Relaxed structures: P63/mmc Ru(0001) on R-3m Sr2NI(0001)

9 cells of Ru(0001) on 4 of Sr2NI(0001), with [2-1-10] along [1-210]; the film is strained by −1.1% and −1.1% in the plane and +0.7% along its normal. The learned potential PET-MAD placed the film on the substrate, for up to three pairs of terminations. DFT then relaxed up to 6 Å on each side of the interface, with the rest of the substrate held and the rest of the film rigid, and the same atoms of each slab alone.

The interface (I12N12Ru54Sr24), relaxed in r2SCAN+rVV10:
102
Lattice="-8.0054 0 0 4.0027 -6.9329 0 0 0 50.4" pbc="T T F"
I 1.967 -5.795 7.492
I -0.034 -2.328 7.492
Sr 0.043 -6.909 9.922
Sr 1.942 -3.501 9.851
Sr -1.958 -3.442 9.922
Sr -0.059 -0.034 9.851
N -3.986 -4.611 11.191
N -0.02 -4.63 11.234
N -2.022 -1.164 11.234
N -5.987 -1.145 11.191
Sr -2.015 -5.787 12.506
Sr 2.015 -5.77 12.532
Sr -4.016 -2.32 12.506
Sr 0.013 -2.304 12.532
I -2.001 -3.466 15.045
I 2.001 -3.466 15.045
I -4.003 0 15.045
I 0 0 15.045
Sr -4.003 -4.622 17.587
Sr 0 -4.622 17.587
Sr -6.004 -1.155 17.587
Sr -2.001 -1.155 17.587
N -2.001 -5.777 18.901
N 2.001 -5.777 18.901
N -4.003 -2.311 18.901
N 0 -2.311 18.901
Sr -2.001 -3.466 20.216
Sr 2.001 -3.466 20.216
Sr -4.003 0 20.216
Sr 0 0 20.216
I -4.003 -4.622 22.757
I 0 -4.622 22.757
I -6.004 -1.155 22.757
I -2.001 -1.155 22.757
Sr -2.017 -5.807 25.258
Sr 2.035 -5.761 25.272
Sr -4.033 -2.316 25.259
Sr 0.021 -2.302 25.288
N -2.011 -3.475 26.537
N -3.988 -6.92 26.59
N -5.982 -3.465 26.589
N -4.045 -0.029 26.567
Sr -0.008 -4.674 27.802
Sr -2.045 -1.145 27.804
Sr -3.929 -4.586 27.908
Sr -6.01 -1.166 28.003
I 2.078 -5.74 30.085
I -0.3 -2.495 30.084
Ru 0.835 -6.463 32.401
Ru -1.787 -6.442 32.381
Ru 3.591 -6.441 32.396
Ru -3.12 -4.134 32.388
Ru -0.486 -4.145 32.382
Ru 2.247 -4.115 32.394
Ru -4.456 -1.822 32.379
Ru -1.816 -1.834 32.381
Ru 0.925 -1.805 32.386
Ru -4.447 -4.909 34.433
Ru -5.778 -2.595 34.439
Ru -3.123 -2.594 34.447
Ru -7.113 -0.279 34.438
Ru -1.786 -4.909 34.451
Ru 0.877 -4.903 34.451
Ru -0.453 -2.594 34.456
Ru -4.465 -0.29 34.453
Ru -1.786 -0.29 34.452
Ru -1.808 -6.436 36.591
Ru 0.866 -6.438 36.576
Ru 3.531 -6.44 36.584
Ru -3.142 -4.129 36.583
Ru -0.471 -4.128 36.576
Ru 2.199 -4.131 36.583
Ru -4.476 -1.819 36.588
Ru -1.803 -1.816 36.575
Ru 0.862 -1.819 36.58
Ru -4.446 -4.915 38.756
Ru -1.777 -4.915 38.756
Ru 0.891 -4.915 38.756
Ru -5.78 -2.604 38.756
Ru -3.112 -2.604 38.756
Ru -0.443 -2.604 38.756
Ru -7.114 -0.293 38.756
Ru -4.446 -0.293 38.756
Ru -1.777 -0.293 38.756
Ru -1.778 -6.457 40.916
Ru 0.891 -6.457 40.916
Ru 3.559 -6.457 40.916
Ru -3.112 -4.146 40.916
Ru -0.443 -4.146 40.916
Ru 2.225 -4.146 40.916
Ru -4.446 -1.835 40.916
Ru -1.778 -1.835 40.916
Ru 0.891 -1.835 40.916
Ru -4.445 -4.916 42.981
Ru -1.776 -4.916 42.981
Ru 0.892 -4.916 42.981
Ru -5.779 -2.605 42.981
Ru -3.111 -2.605 42.981
Ru -0.442 -2.605 42.981
Ru -7.114 -0.294 42.981
Ru -4.445 -0.294 42.981
Ru -1.776 -0.294 42.981

The strained slab of P63/mmc Ru(0001) alone (Ru54), relaxed in r2SCAN+rVV10:
54
Lattice="-8.0054 0 0 4.0027 -6.9329 0 0 0 24" pbc="T T F"
Ru -1.801 -6.442 6.694
Ru 0.867 -6.442 6.694
Ru 3.536 -6.442 6.694
Ru -3.135 -4.131 6.694
Ru -0.467 -4.131 6.694
Ru 2.202 -4.131 6.694
Ru -4.469 -1.82 6.694
Ru -1.801 -1.82 6.694
Ru 0.868 -1.82 6.694
Ru -4.466 -4.903 8.759
Ru -1.798 -4.903 8.759
Ru 0.871 -4.903 8.759
Ru -5.8 -2.592 8.759
Ru -3.132 -2.592 8.759
Ru -0.463 -2.592 8.759
Ru -7.135 -0.281 8.759
Ru -4.466 -0.281 8.759
Ru -1.798 -0.281 8.759
Ru -1.811 -6.436 10.893
Ru 0.858 -6.436 10.893
Ru 3.526 -6.436 10.893
Ru -3.145 -4.125 10.893
Ru -0.476 -4.125 10.893
Ru 2.192 -4.125 10.893
Ru -4.479 -1.814 10.893
Ru -1.811 -1.814 10.893
Ru 0.858 -1.814 10.893
Ru -4.457 -4.908 13.064
Ru -1.789 -4.908 13.064
Ru 0.879 -4.908 13.064
Ru -5.792 -2.597 13.064
Ru -3.123 -2.597 13.064
Ru -0.455 -2.597 13.064
Ru -7.126 -0.286 13.064
Ru -4.457 -0.286 13.064
Ru -1.789 -0.286 13.064
Ru -1.789 -6.45 15.224
Ru 0.879 -6.45 15.224
Ru 3.548 -6.45 15.224
Ru -3.124 -4.139 15.224
Ru -0.455 -4.139 15.224
Ru 2.213 -4.139 15.224
Ru -4.458 -1.828 15.224
Ru -1.789 -1.828 15.224
Ru 0.879 -1.828 15.224
Ru -4.457 -4.909 17.29
Ru -1.788 -4.909 17.29
Ru 0.88 -4.909 17.29
Ru -5.791 -2.598 17.29
Ru -3.122 -2.598 17.29
Ru -0.454 -2.598 17.29
Ru -7.125 -0.287 17.29
Ru -4.457 -0.287 17.29
Ru -1.788 -0.287 17.29
